Relaxed point defects in Cu2CdGeTe2Se2 (C2)

Each is one defect in a periodic cell, named by the atoms that it adds and removes. Nearby atoms may have rearranged, and its site needn't be the most stable one. Unless it was free, the lattice is the bulk crystal's, which may come from another functional.

One interstitial Cl atom (Cd6ClCu12Ge6Se12Te12, atomic moments summing to 0.8 μB), relaxed in r2SCAN+rVV10:
49
Lattice="-3.7469 8.93 -5.3154 3.7469 8.93 5.3154 5.3412 0 -10.6174" pbc="T T T"
Se 2.252 10.443 -13.876
Cu 2.924 5.867 -12.123
Cu 2.922 11.804 -12.041
Te 1.108 7.556 -11.533
Cd 5.273 2.976 -10.662
Cd 5.233 14.748 -10.604
Te 3.179 4.661 -9.876
Te 3.222 10.432 -9.923
Cu 1.328 8.873 -9.227
Cl -0.302 7.335 -8.644
Se 6.111 7.317 -8.49
Se -0.469 10.499 -8.513
Se 6.001 13.283 -8.533
Ge 4.046 0.187 -8.079
Ge 4.024 12.003 -7.973
Ge 4.147 6.086 -7.9
Se 2.025 13.269 -7.469
Se 2.316 7.409 -7.258
Cu 0.087 6.03 -6.812
Cu 6.665 8.944 -6.841
Cu 0.18 11.918 -6.74
Te 4.885 4.522 -5.974
Te 4.909 10.585 -5.993
Te -1.789 7.633 -5.82
Cd 2.597 14.763 -5.386
Cd 2.642 2.957 -5.349
Cd 2.826 8.928 -5.189
Te 0.508 4.664 -4.704
Te 6.895 7.601 -4.689
Te 0.564 10.497 -4.656
Cu 5.188 5.894 -3.868
Cu -1.273 8.979 -3.752
Cu 5.18 11.861 -3.813
Se 3.387 7.322 -3.176
Se 3.277 13.157 -3.209
Ge 1.332 0.145 -2.677
Ge 1.353 6.124 -2.68
Ge 1.324 11.944 -2.642
Se -0.642 7.36 -2.113
Se 5.799 10.327 -2.11
Se -0.64 13.251 -2.114
Cu 3.956 8.921 -1.515
Te 2.115 4.603 -0.702
Te 2.124 10.473 -0.673
Cd 0.033 8.759 0.042
Te 4.169 7.586 0.63
Cu 2.503 11.896 1.396
Cu 2.535 5.843 1.475
Se 3.106 10.409 3.165

One interstitial Mg atom (Cd6Cu12Ge6MgSe12Te12), loosely relaxed in r2SCAN+rVV10:
49
Lattice="-3.7469 8.93 -5.3154 3.7469 8.93 5.3154 5.3412 0 -10.6174" pbc="T T T"
Se 2.255 10.312 -13.812
Cu 2.874 5.889 -12.065
Cu 2.891 11.882 -12.128
Te 1.048 7.532 -11.314
Cd 5.297 2.83 -10.642
Te 3.562 10.544 -10.071
Te 3.186 4.544 -9.942
Cu 1.887 8.882 -9.253
Mg -0.482 7.765 -8.667
Se 0.063 10.309 -8.632
Se 6.025 7.291 -8.459
Se 5.943 13.401 -8.531
Ge 3.971 0.184 -7.968
Ge 4.056 5.984 -7.983
Ge 4.029 12.032 -7.995
Se 1.973 13.247 -7.555
Se 2.096 7.331 -7.425
Cu 0.218 11.792 -6.782
Cu 0.14 6.007 -6.684
Cu 6.217 8.834 -6.675
Te 4.827 4.532 -5.983
Te -1.707 7.746 -6.05
Te 4.539 10.578 -5.896
Cd 2.553 14.696 -5.52
Cd 2.735 2.792 -5.251
Cd 2.49 8.814 -5.229
Te 0.551 4.523 -4.628
Te 6.921 7.567 -4.598
Te 0.436 10.564 -4.57
Cu 5.121 5.936 -3.879
Cu -1.262 8.837 -3.778
Cu 5.084 11.936 -3.798
Se 3.299 7.333 -3.189
Se 3.289 13.451 -3.215
Ge 1.062 0.823 -2.643
Ge 1.336 6.026 -2.649
Ge 1.342 12.082 -2.64
Se -0.632 7.313 -2.076
Se 5.723 10.351 -2.107
Se -0.638 13.346 -2.114
Cu 3.983 8.824 -1.448
Te 2.142 4.496 -0.695
Te 2.275 10.59 -0.697
Cd 0.011 14.875 -0.05
Cd 0.283 8.741 -0.028
Te 4.339 7.626 0.78
Cu 2.541 5.9 1.422
Cu 2.408 11.917 1.504
Se 2.523 10.432 3.351

One interstitial Mg atom (Cd6Cu12Ge6MgSe12Te12, charge +1, atomic moments summing to 0.7 μB), relaxed in r2SCAN+rVV10:
49
Lattice="-3.7469 8.93 -5.3154 3.7469 8.93 5.3154 5.3412 0 -10.6174" pbc="T T T"
Se 2.251 10.317 -13.827
Cu 2.887 5.909 -12.069
Cu 2.853 11.892 -12.143
Te 1.041 7.539 -11.317
Cd 5.306 14.83 -10.664
Cd 5.314 2.894 -10.609
Te 3.394 10.557 -10.041
Te 3.184 4.591 -9.934
Cu 1.721 8.907 -9.204
Mg -0.454 7.548 -8.662
Se -0.228 10.279 -8.578
Se 6.045 7.344 -8.489
Se 5.93 13.403 -8.521
Ge 3.968 0.191 -7.976
Ge 4.067 6.056 -7.997
Ge 4.021 12.035 -8.002
Se 1.945 13.211 -7.586
Se 2.091 7.378 -7.382
Cu 0.184 11.793 -6.785
Cu 0.229 5.942 -6.661
Cu 6.394 8.878 -6.706
Te 4.822 4.578 -6.005
Te -1.653 7.626 -5.974
Te 4.68 10.597 -5.937
Cd 2.602 14.636 -5.574
Cd 2.723 2.85 -5.31
Cd 2.607 8.873 -5.203
Te 0.557 4.522 -4.593
Te 6.924 7.57 -4.6
Te 0.489 10.568 -4.588
Cu 5.114 5.943 -3.88
Cu -1.239 8.886 -3.782
Cu 5.115 11.946 -3.801
Se 3.317 7.35 -3.167
Se 3.306 13.441 -3.217
Ge 1.128 0.484 -2.562
Ge 1.339 6.065 -2.642
Ge 1.334 12.089 -2.642
Se -0.639 7.338 -2.087
Se 5.721 10.359 -2.115
Se -0.659 13.33 -2.126
Cu 3.966 8.864 -1.429
Te 2.148 4.532 -0.693
Te 2.215 10.585 -0.69
Cd 0.158 8.801 -0.026
Te 4.352 7.575 0.743
Cu 2.526 5.909 1.427
Cu 2.372 11.947 1.464
Se 2.698 10.478 3.288

One interstitial Mg atom (Cd12Cu24Ge12MgSe24Te24, charge +2), relaxed in r2SCAN+rVV10:
97
Lattice="-1.0763 8.93 -10.6241 12.835 -5.9534 0.0133 -7.4938 -5.9534 -10.6307" pbc="T T T"
Cu 0.317 0.006 -19.776
Cu -6.087 2.965 -19.791
Se -1.499 1.495 -19.158
Se 4.927 -1.553 -19.14
Ge 2.934 -2.827 -18.602
Ge -3.523 0.168 -18.589
Se 0.931 -1.563 -18.069
Se -5.511 1.421 -18.057
Cu -0.876 -3.001 -17.414
Cu -7.317 -0.023 -17.409
Te 3.726 -4.333 -16.621
Te -2.67 -1.354 -16.64
Cd 1.567 -0.106 -15.946
Cd -4.893 2.847 -15.916
Te -0.56 -4.336 -15.256
Te -6.98 -1.366 -15.267
Te 5.851 -1.361 -15.232
Te -0.572 1.566 -15.185
Cu 4.055 -3.009 -14.465
Cu -2.415 -0.059 -14.46
Cu 4.066 2.944 -14.46
Cu -2.331 5.953 -14.41
Se 2.245 -7.515 -13.851
Se -4.176 -4.52 -13.814
Se 2.242 -1.572 -13.816
Se -4.189 1.409 -13.806
Se 8.666 1.421 -13.81
Se 2.239 4.364 -13.828
Ge 6.669 -5.84 -13.268
Ge 0.225 -2.806 -13.293
Ge 6.68 0.146 -13.268
Ge 0.244 3.131 -13.257
Se 4.682 -4.554 -12.742
Se -1.757 -1.563 -12.716
Se 4.697 1.425 -12.733
Se -1.744 4.387 -12.716
Cu 2.894 -6.015 -12.105
Cu -3.542 -3.023 -12.054
Cu 2.855 0.015 -12.146
Cu -3.557 2.948 -12.083
Te 1.06 -4.371 -11.32
Te -5.358 -1.383 -11.296
Te 7.49 -1.359 -11.296
Te 1.075 1.622 -11.298
Cd -1.085 -6.261 -10.918
Cd 5.353 -3.058 -10.656
Cd 5.336 -9.03 -10.638
Cd -1.076 -0.053 -10.637
Cd 5.337 2.907 -10.617
Cd -1.088 5.897 -10.615
Te 3.254 -1.301 -9.993
Te 3.202 -7.327 -9.949
Te -3.143 -4.348 -9.886
Te -3.221 1.611 -9.933
Te 9.6 1.623 -9.932
Te 3.194 4.592 -9.928
Cu 7.774 -5.938 -9.169
Cu 1.554 -2.942 -9.174
Cu 7.81 -0.018 -9.146
Cu 1.386 2.957 -9.142
Mg -0.418 -4.538 -8.685
Se 5.977 -4.508 -8.511
Se -0.425 -1.594 -8.506
Se 5.998 1.419 -8.511
Se -0.426 4.398 -8.515
Ge 4.038 -5.839 -7.988
Ge 10.427 -2.828 -7.954
Ge 4.008 0.165 -7.967
Ge -2.548 -2.701 -7.873
Se 8.295 -7.445 -7.387
Se 2.058 -4.511 -7.37
Se 8.435 -1.563 -7.426
Se 2.017 1.416 -7.426
Cu 6.556 -8.972 -6.755
Cu 6.632 -2.995 -6.782
Cu 0.218 -0.032 -6.792
Cu 0.24 -5.997 -6.648
Te 4.781 -7.32 -5.976
Te 4.819 -1.367 -6.029
Te -1.601 1.592 -6.014
Te -1.667 -4.319 -5.947
Cd 9.097 -6.007 -5.272
Cd 9.077 -0.064 -5.328
Cd 2.667 2.91 -5.311
Cd 2.679 -2.98 -5.225
Te 6.938 -4.366 -4.656
Te 0.512 -1.34 -4.619
Cu 11.554 -3.011 -3.851
Cu 5.098 0.009 -3.902
Ge 7.774 -2.872 -2.699
Ge 1.326 0.165 -2.645
Se 5.68 -1.68 -2.293
Se 12.16 -4.538 -2.112
Cu 10.348 -5.968 -1.453
Cu 3.881 -3.048 -1.456
Te 8.55 -4.324 -0.673
Te 2.14 -1.353 -0.682

One interstitial Al atom (AlCd6Cu12Ge6Se12Te12, charge +3), relaxed in r2SCAN+rVV10:
49
Lattice="-3.7469 8.93 -5.3154 3.7469 8.93 5.3154 5.3412 0 -10.6174" pbc="T T T"
Se 2.359 10.395 -13.83
Cu 3.047 5.727 -12.08
Cu 2.918 11.94 -12.099
Te 1.004 7.469 -11.41
Te 3.158 10.556 -9.981
Te 3.183 4.53 -9.876
Cu 1.29 8.921 -9.284
Se 6.026 7.377 -8.578
Se -0.582 10.369 -8.609
Se 5.924 13.325 -8.515
Ge 4.158 0.146 -8.166
Ge 4.007 6.164 -8.026
Ge 3.98 12.007 -7.973
Se 2.008 7.429 -7.505
Se 1.991 13.305 -7.539
Cu 0.258 5.997 -6.772
Cu 6.588 8.876 -6.82
Cu 0.3 11.881 -6.731
Te 4.902 4.705 -6.051
Te 4.796 10.502 -5.998
Te -1.576 7.556 -5.941
Al 2.676 0.057 -5.312
Cd 2.664 3.322 -5.323
Cd 2.667 8.814 -5.321
Cd 2.668 14.467 -5.314
Te 6.916 7.555 -4.691
Te 0.432 4.708 -4.584
Te 0.54 10.503 -4.631
Cu 5.086 5.99 -3.865
Cu 5.046 11.88 -3.897
Cu -1.255 8.873 -3.809
Se 3.33 7.422 -3.141
Se 3.35 13.302 -3.091
Ge 1.358 12.007 -2.656
Ge 1.331 6.163 -2.612
Ge 1.182 0.151 -2.463
Se -0.685 7.376 -2.052
Se -0.587 13.328 -2.12
Se 5.918 10.352 -2.014
Cu 4.01 8.909 -1.368
Te 2.161 4.535 -0.758
Te 2.177 10.556 -0.646
Cd 0.002 2.922 -0.008
Cd -0.002 8.916 -0.005
Cd 0 14.809 -0.009
Te 4.343 7.479 0.772
Cu 2.292 5.731 1.446
Cu 2.424 11.942 1.472
Se 2.979 10.396 3.201

One interstitial Al atom (AlCd6Cu12Ge6Se12Te12, charge +1), relaxed in r2SCAN+rVV10:
49
Lattice="-3.7469 8.93 -5.3154 3.7469 8.93 5.3154 5.3412 0 -10.6174" pbc="T T T"
Se 2.259 10.383 -13.828
Cu 2.882 5.826 -12.04
Cu 2.852 11.846 -12.042
Te 1.124 7.552 -11.323
Cd 5.31 8.727 -10.653
Te 3.219 10.439 -9.955
Te 3.241 4.517 -9.902
Cu 1.357 8.841 -9.097
Se 6.074 7.381 -8.515
Se -0.313 10.471 -8.533
Se 5.941 13.351 -8.525
Al -0.984 8.167 -8.27
Ge 4.045 0.154 -7.98
Ge 4.097 6.085 -8.016
Ge 4.03 11.971 -8.006
Se 2.012 13.225 -7.56
Se 2.084 7.334 -7.374
Cu 0.031 6.115 -6.771
Cu 6.513 8.889 -6.736
Cu 0.234 11.885 -6.67
Te 4.959 4.714 -5.978
Te -1.728 7.737 -5.87
Te 4.793 10.581 -5.943
Cd 2.854 3.032 -5.484
Cd 2.818 14.6 -5.523
Cd 2.733 8.822 -5.253
Te 0.59 4.62 -4.674
Te 7.004 7.567 -4.617
Te 0.574 10.492 -4.598
Cu 5.156 6.032 -3.78
Cu 5.135 11.888 -3.759
Cu -1.217 8.965 -3.67
Se 3.354 13.382 -3.174
Se 3.354 7.424 -3.08
Ge 1.384 6.086 -2.651
Ge 1.372 12.074 -2.707
Se -0.658 7.263 -2.12
Se 5.778 10.308 -2.083
Se -0.64 13.251 -2.109
Cu 3.946 8.935 -1.218
Te 2.165 4.588 -0.663
Te 1.998 10.559 -0.676
Cd 0.045 2.853 -0.118
Cd 0.028 14.775 -0.072
Te 4.509 7.382 0.8
Ge 4.46 10.305 1.213
Cu 2.51 5.882 1.517
Cu 2.427 11.936 1.491
Se 2.991 10.295 3.192

One interstitial Al atom (AlCd6Cu12Ge6Se12Te12, charge +2, atomic moments summing to 0.7 μB), loosely relaxed in r2SCAN+rVV10:
49
Lattice="-3.7469 8.93 -5.3154 3.7469 8.93 5.3154 5.3412 0 -10.6174" pbc="T T T"
Se 2.393 10.419 -13.846
Cu 3.045 5.733 -12.084
Cu 2.931 11.942 -12.102
Te 0.989 7.434 -11.385
Te 3.173 10.544 -9.992
Te 3.183 4.54 -9.878
Cu 1.324 8.898 -9.279
Se 6.026 7.38 -8.568
Se -0.517 10.384 -8.641
Se 5.916 13.336 -8.523
Ge 4.162 0.17 -8.146
Ge 4.008 6.163 -8.021
Ge 3.982 12.002 -7.988
Se 2.007 7.42 -7.488
Se 1.99 13.293 -7.549
Cu 0.241 5.997 -6.759
Cu 6.567 8.891 -6.81
Cu 0.281 11.887 -6.745
Te 4.9 4.692 -6.06
Te 4.78 10.519 -5.987
Te -1.584 7.562 -5.928
Al 2.674 0.05 -5.308
Cd 2.671 3.299 -5.319
Cd 2.663 8.819 -5.321
Cd 2.67 14.449 -5.318
Te 6.917 7.564 -4.699
Te 0.44 4.689 -4.579
Te 0.549 10.517 -4.638
Cu 5.097 5.989 -3.876
Cu 5.061 11.884 -3.88
Cu -1.235 8.887 -3.815
Se 3.326 7.414 -3.161
Se 3.352 13.294 -3.083
Ge 1.33 6.157 -2.617
Ge 1.36 12.003 -2.646
Ge 1.168 0.178 -2.489
Se -0.683 7.376 -2.059
Se -0.576 13.335 -2.112
Se 5.861 10.363 -1.99
Cu 3.99 8.886 -1.372
Te 2.156 4.542 -0.751
Te 2.172 10.546 -0.641
Cd 0 2.921 -0.004
Cd 0.002 8.901 -0.007
Cd 0 14.835 -0.008
Te 4.361 7.428 0.732
Cu 2.296 5.738 1.452
Cu 2.411 11.944 1.473
Se 2.933 10.43 3.227

One interstitial Zn atom (Cd6Cu12Ge6Se12Te12Zn), loosely relaxed in r2SCAN+rVV10:
49
Lattice="-3.7469 8.93 -5.3154 3.7469 8.93 5.3154 5.3412 0 -10.6174" pbc="T T T"
Se 2.259 10.319 -13.83
Cu 2.873 5.874 -12.108
Cu 2.901 11.868 -12.12
Te 1.065 7.529 -11.353
Cd 5.331 2.898 -10.608
Te 3.465 10.496 -10.061
Te 3.186 4.573 -9.947
Cu 1.715 8.848 -9.234
Zn -0.62 7.975 -8.655
Se -0.013 10.401 -8.642
Se 5.934 13.393 -8.584
Se 6.061 7.304 -8.491
Ge 3.986 0.172 -7.991
Ge 4.07 6.019 -7.991
Ge 4.02 12.022 -8.033
Se 2.006 13.274 -7.547
Se 2.1 7.337 -7.433
Cu 0.027 6.15 -6.869
Cu 0.251 11.838 -6.762
Cu 6.252 8.848 -6.702
Te -1.777 7.862 -6.129
Te 4.838 4.54 -6.009
Te 4.555 10.576 -5.935
Cd 2.668 14.663 -5.463
Cd 2.676 2.87 -5.312
Cd 2.513 8.807 -5.252
Te 0.5 4.621 -4.733
Te 6.934 7.566 -4.628
Te 0.454 10.552 -4.59
Cu 5.139 5.928 -3.899
Cu -1.27 8.85 -3.814
Cu 5.118 11.904 -3.827
Se 3.315 7.327 -3.212
Se 3.305 13.367 -3.208
Ge 0.934 0.914 -2.813
Ge 1.33 6.04 -2.702
Ge 1.358 12.033 -2.646
Se -0.643 7.311 -2.12
Se 5.74 10.337 -2.127
Se -0.618 13.312 -2.127
Cu 4.007 8.808 -1.458
Te 2.154 4.534 -0.726
Te 2.262 10.535 -0.694
Cd 0.215 8.741 -0.051
Cd 0.033 14.889 -0.1
Te 4.419 7.581 0.742
Cu 2.579 5.895 1.425
Cu 2.441 11.936 1.462
Se 2.509 10.536 3.392

One interstitial Zn atom (Cd6Cu12Ge6Se12Te12Zn, charge +1, atomic moments summing to 0.7 μB), relaxed in r2SCAN+rVV10:
49
Lattice="-3.7469 8.93 -5.3154 3.7469 8.93 5.3154 5.3412 0 -10.6174" pbc="T T T"
Se 2.249 10.328 -13.854
Cu 2.877 5.889 -12.104
Cu 2.859 11.876 -12.144
Te 1.043 7.536 -11.352
Cd 5.326 2.958 -10.589
Te 3.288 10.514 -10.034
Te 3.173 4.617 -9.935
Cu 1.504 8.903 -9.205
Zn -0.547 7.641 -8.661
Se -0.348 10.368 -8.558
Se 5.912 13.397 -8.569
Se 6.072 7.369 -8.526
Ge 3.979 0.181 -8.004
Ge 4.074 6.101 -8.013
Ge 3.995 12.031 -8.044
Se 1.96 13.255 -7.594
Se 2.108 7.417 -7.4
Cu 0.172 6.041 -6.834
Cu 6.466 8.935 -6.774
Cu 0.199 11.858 -6.781
Te 4.836 4.597 -6.037
Te -1.682 7.654 -6.001
Te 4.696 10.588 -5.993
Cd 2.695 14.587 -5.52
Cd 2.696 2.914 -5.355
Cd 2.632 8.88 -5.217
Te 0.542 4.623 -4.7
Te 6.923 7.602 -4.657
Te 0.498 10.563 -4.621
Cu 5.128 5.961 -3.915
Cu -1.243 8.9 -3.804
Cu 5.143 11.899 -3.842
Se 3.333 7.362 -3.177
Se 3.317 13.348 -3.221
Ge 1.337 6.087 -2.688
Ge 1.073 0.472 -2.593
Ge 1.34 12.041 -2.648
Se -0.651 13.305 -2.154
Se -0.658 7.332 -2.123
Se 5.742 10.355 -2.129
Cu 3.995 8.866 -1.42
Te 2.14 4.574 -0.721
Te 2.195 10.545 -0.678
Cd -0.058 14.829 -0.086
Cd 0.088 8.81 -0.048
Te 4.438 7.536 0.72
Cu 2.556 5.924 1.415
Cu 2.408 12.016 1.399
Se 2.738 10.59 3.268

One interstitial Zn atom (Cd12Cu24Ge12Se24Te24Zn, charge +2), relaxed in r2SCAN+rVV10:
97
Lattice="-1.0763 8.93 -10.6241 12.835 -5.9534 0.0133 -7.4938 -5.9534 -10.6307" pbc="T T T"
Cu 0.173 -0.029 -19.873
Cu -6.158 2.942 -19.776
Se 4.896 -1.544 -19.133
Se -1.621 1.454 -19.138
Ge 2.909 -2.817 -18.605
Ge -3.599 0.132 -18.428
Se 0.894 -1.55 -18.108
Se -5.566 1.43 -18.017
Cu -0.861 -3.01 -17.374
Cu -7.359 -0.032 -17.4
Te 3.705 -4.319 -16.621
Te -2.655 -1.394 -16.547
Cd 1.567 -0.083 -15.983
Cd -4.845 2.907 -15.905
Te -6.959 -1.363 -15.263
Te 5.85 -1.366 -15.255
Te -0.545 -4.359 -15.227
Te -0.549 1.606 -15.242
Cu 4.055 -2.997 -14.466
Cu 4.033 2.938 -14.476
Cu -2.349 5.91 -14.477
Cu -2.348 -0.025 -14.422
Se 2.336 -7.511 -13.868
Se 2.243 -1.551 -13.861
Se -4.176 -4.557 -13.788
Se -4.163 1.416 -13.82
Se 8.66 1.396 -13.85
Se 2.29 4.413 -13.76
Ge 6.682 -5.808 -13.276
Ge 0.269 -2.812 -13.283
Ge 6.686 0.111 -13.283
Ge 0.275 3.139 -13.276
Se 4.692 -4.539 -12.754
Se 4.673 1.374 -12.78
Se -1.731 -1.579 -12.713
Se -1.732 4.381 -12.745
Cu 2.913 -6.001 -12.108
Cu -3.559 -2.989 -12.092
Cu 2.874 -0.065 -12.104
Cu -3.537 2.945 -12.09
Te 1.159 -4.308 -11.331
Te -5.374 -1.371 -11.321
Te 7.488 -1.383 -11.302
Te 1.07 1.577 -11.339
Cd 5.315 -8.997 -10.626
Zn -1.071 -8.899 -10.616
Cd -1.082 -5.743 -10.632
Cd 5.324 -3.052 -10.641
Cd -1.087 -0.083 -10.608
Cd 5.337 2.669 -10.605
Cd -1.074 5.856 -10.64
Te 3.141 -7.344 -9.95
Te -3.308 -4.305 -9.911
Te 3.197 -1.358 -9.928
Te -3.234 1.595 -9.947
Te 9.609 1.569 -9.905
Te 3.206 4.501 -9.835
Cu 7.803 -5.995 -9.158
Cu 1.398 -2.998 -9.148
Cu 7.806 -0.078 -9.142
Cu 1.229 2.803 -9.138
Se 5.972 -4.569 -8.552
Se -0.413 -1.571 -8.508
Se -0.437 4.386 -8.51
Se 6.028 1.372 -8.439
Ge 3.99 -5.833 -7.98
Ge 10.426 -2.874 -7.96
Ge -2.417 -2.813 -7.957
Ge 4.01 0.116 -7.938
Se 8.417 -7.52 -7.423
Se 2.026 -4.536 -7.43
Se 8.438 -1.608 -7.419
Se 2.037 1.407 -7.392
Cu 6.609 -8.953 -6.775
Cu 6.609 -3.041 -6.828
Cu 0.214 -0.034 -6.78
Cu 0.238 -5.934 -6.731
Te 4.801 -7.33 -6.002
Te -1.627 -4.362 -6.006
Te 4.82 -1.421 -5.981
Te -1.587 1.586 -5.997
Cd 9.082 -0.079 -5.35
Cd 9.097 -6.039 -5.338
Cd 2.667 -3.09 -5.279
Cd 2.662 2.881 -5.264
Te 6.916 -4.387 -4.683
Te 0.531 -1.387 -4.637
Cu 5.093 -0.003 -3.886
Cu 11.616 -3.041 -3.836
Ge 7.87 -2.864 -2.812
Ge 1.356 0.081 -2.645
Se 12.214 -4.574 -2.095
Se 5.897 -1.539 -2.099
Cu 10.523 -6.133 -1.48
Cu 4.095 -3.001 -1.366
Te 8.56 -4.44 -0.771
Te 2.186 -1.41 -0.657

One interstitial C atom (CCd6Cu12Ge6Se12Te12, charge +2), loosely relaxed in r2SCAN+rVV10:
49
Lattice="-3.7469 8.93 -5.3154 3.7469 8.93 5.3154 5.3412 0 -10.6174" pbc="T T T"
Se 1.828 10.144 -14.504
C 3.252 10.46 -13.375
Cu 2.893 5.979 -12.102
Cu 3.335 11.725 -12.049
Te 1.153 7.67 -11.303
Cd 5.321 8.879 -10.575
Cd 5.42 14.916 -10.491
Te 3.114 4.667 -9.907
Te 3.212 10.573 -9.793
Cu 1.389 8.901 -9.08
Se 6.005 7.381 -8.497
Se -0.407 10.368 -8.482
Se 6.042 13.328 -8.47
Ge 4.057 6.087 -7.926
Ge 4.039 12.114 -7.875
Se 2.069 7.365 -7.387
Se 2.048 13.379 -7.373
Cu 0.192 11.963 -6.817
Cu 0.269 5.934 -6.713
Cu 6.548 8.884 -6.729
Te 4.948 4.416 -6.112
Te -1.501 7.616 -5.951
Te 4.824 10.576 -5.927
Cd 2.73 2.922 -5.284
Cd 2.706 8.845 -5.291
Cd 2.761 14.874 -5.282
Te 0.615 10.671 -4.67
Te 0.575 4.577 -4.588
Te 6.833 7.471 -4.632
Cu 5.07 5.754 -3.932
Cu -1.213 9.118 -3.796
Cu 5.121 11.913 -3.799
Se 3.386 7.347 -3.221
Se 3.356 13.379 -3.153
Ge 1.378 6.155 -2.676
Ge 1.36 0.174 -2.62
Ge 7.462 8.945 -2.599
Ge 1.392 12.111 -2.608
Se -0.629 7.425 -2.117
Se 5.652 10.379 -2.062
Se -0.516 13.468 -2.05
Cu 3.89 8.869 -1.437
Te 2.174 4.681 -0.665
Te 2.131 10.544 -0.674
Cd -0.19 3.306 -0.55
Te 4.337 7.579 0.728
Cu 2.501 5.989 1.513
Cu 2.498 11.885 1.453
Se 3.025 10.277 3.137

One interstitial C atom (CCd6Cu12Ge6Se12Te12), loosely relaxed in r2SCAN+rVV10:
49
Lattice="-3.7469 8.93 -5.3154 3.7469 8.93 5.3154 5.3412 0 -10.6174" pbc="T T T"
C 1.724 10.421 -13.354
Cu 2.433 11.644 -12.139
Cu 2.851 5.94 -12.045
Te 1.04 7.544 -11.202
Cd 5.256 14.809 -10.696
Cd 5.301 8.881 -10.591
Te 3.187 4.583 -9.878
Te 3.156 10.557 -9.914
Cu 1.427 8.879 -9.079
Se 6.03 7.374 -8.512
Se -0.385 10.345 -8.488
Se 5.978 13.402 -8.518
Ge 4.029 12.088 -7.964
Ge 4.056 6.117 -7.94
Ge 3.953 0.265 -7.734
Se 2.079 7.362 -7.36
Se 2.036 13.336 -7.408
Cu 0.331 5.811 -6.825
Cu 6.665 8.869 -6.759
Cu 0.211 11.887 -6.778
Te -1.543 7.403 -6.134
Te 4.929 10.578 -6.02
Te 4.85 4.688 -5.907
Cd 2.839 8.882 -5.311
Cd 2.642 14.787 -5.264
Cd 2.719 2.974 -5.242
Te 0.686 10.555 -4.671
Te 0.55 4.619 -4.578
Te 7.012 7.686 -4.507
Se -2.973 9.943 -4.38
Cu -0.899 8.71 -4.03
Cu 5.251 6.036 -3.75
Cu 5.157 11.807 -3.799
Se 3.387 7.442 -3.167
Se 3.327 13.259 -3.205
Ge 1.392 6.188 -2.663
Ge 1.367 0.166 -2.65
Ge 1.305 12.039 -2.627
Se -0.652 7.382 -2.091
Se -0.781 13.163 -2.085
Se 5.66 10.384 -1.946
Cu 3.866 8.91 -1.36
Te 2.271 4.714 -0.703
Te 2.089 10.574 -0.627
Cd -0.005 3.243 -0.36
Te 4.267 7.555 0.753
Cu 2.438 11.952 1.472
Cu 2.51 5.881 1.586
Se 3.075 10.347 3.122

One interstitial C atom (CCd6Cu12Ge6Se12Te12, charge -2), loosely relaxed in r2SCAN+rVV10:
49
Lattice="-3.7469 8.93 -5.3154 3.7469 8.93 5.3154 5.3412 0 -10.6174" pbc="T T T"
Se 2.208 10.26 -13.744
Ge 0.289 8.899 -13.197
Cu 2.832 6.024 -12.406
Cu 2.728 11.835 -12.033
Te 1.098 7.46 -11.221
Cd 5.128 14.746 -10.772
Cd 5.281 2.52 -10.688
Cd 5.371 8.841 -10.564
Te 3.753 4.787 -10.436
Te 3.179 10.551 -9.877
Cu 1.393 8.913 -9.111
C 2.448 4.785 -8.692
Se 5.918 13.325 -8.668
Se -0.512 10.273 -8.51
Se 5.676 7.305 -8.421
Ge 3.999 12.068 -7.893
Ge 3.503 6.051 -7.672
Se 1.993 13.311 -7.332
Se 1.957 7.781 -7.076
Cu 6.408 8.896 -6.816
Cu 0.151 11.834 -6.8
Cu 0.212 6.178 -6.703
Te -1.782 7.541 -6.002
Te 4.713 4.573 -5.876
Te 4.974 10.765 -5.795
Cd 2.603 2.881 -5.254
Cd 2.653 14.709 -5.133
Cd 2.802 9.193 -4.997
Te 0.458 4.614 -4.681
Te 6.87 7.573 -4.622
Te 0.51 10.677 -4.562
Cu -1.27 8.976 -3.961
Cu 5.15 5.908 -3.758
Cu 6.094 11.79 -3.59
Se 4.196 13.651 -3.262
Se 3.299 7.326 -3.165
Ge 1.406 12.521 -2.799
Ge 1.279 6.076 -2.676
Se -0.64 7.476 -2.214
Se -0.901 13.286 -2.185
Se 5.819 10.148 -1.976
Cu 3.8 8.897 -1.425
Te 2.027 10.636 -0.853
Te 2.045 4.503 -0.727
Te 4.15 7.427 0.637
Cu 2.427 11.856 1.348
Cu 2.177 5.925 1.431
Ge 4.985 8.966 2.572
Se 2.973 10.225 3.037

One interstitial C atom (CCd6Cu12Ge6Se12Te12, charge -1, atomic moments summing to 0.7 μB), loosely relaxed in r2SCAN+rVV10:
49
Lattice="-3.7469 8.93 -5.3154 3.7469 8.93 5.3154 5.3412 0 -10.6174" pbc="T T T"
C 1.671 10.547 -13.57
Cu 2.522 11.754 -12.355
Cu 2.819 6.053 -12.166
Te 1 7.676 -11.361
Cd 5.24 8.904 -10.571
Cd 5.26 14.92 -10.637
Cd 5.267 2.901 -10.199
Te 3.139 4.718 -9.972
Te 3.116 10.63 -10.011
Cu 1.435 8.906 -9.169
Se 6.028 7.379 -8.536
Se -0.386 10.351 -8.499
Se 5.977 13.387 -8.531
Ge 4.015 6.162 -7.968
Ge 3.999 12.084 -7.991
Ge 3.855 0.493 -7.863
Se 2.073 7.444 -7.38
Se 2.039 13.371 -7.393
Cu 0.447 5.777 -6.864
Cu 6.741 8.879 -6.808
Cu 0.217 11.917 -6.807
Te -1.443 7.342 -6.196
Te 4.924 10.545 -6.074
Te 4.797 4.667 -5.979
Cd 2.672 2.954 -5.259
Cd 2.669 14.891 -5.275
Cd 2.885 8.795 -5.216
Te 0.813 10.607 -4.692
Te 0.54 4.616 -4.57
Te 6.893 7.709 -4.527
Cu -0.574 8.662 -4.068
Se -2.807 9.296 -4.097
Cu 5.157 11.886 -3.92
Cu 5.209 5.961 -3.813
Se 3.325 13.291 -3.236
Se 3.344 7.305 -3.075
Ge 1.359 0.186 -2.582
Ge 1.302 12.079 -2.602
Ge 1.365 6.027 -2.531
Se -0.567 7.376 -2.092
Se -0.774 13.239 -2.062
Se 5.507 10.483 -2.007
Cu 3.799 8.917 -1.381
Te 2.114 4.472 -0.577
Te 2.044 10.582 -0.595
Te 4.243 7.613 0.756
Cu 2.526 5.884 1.512
Cu 2.485 11.906 1.55
Se 3.155 10.437 3.317
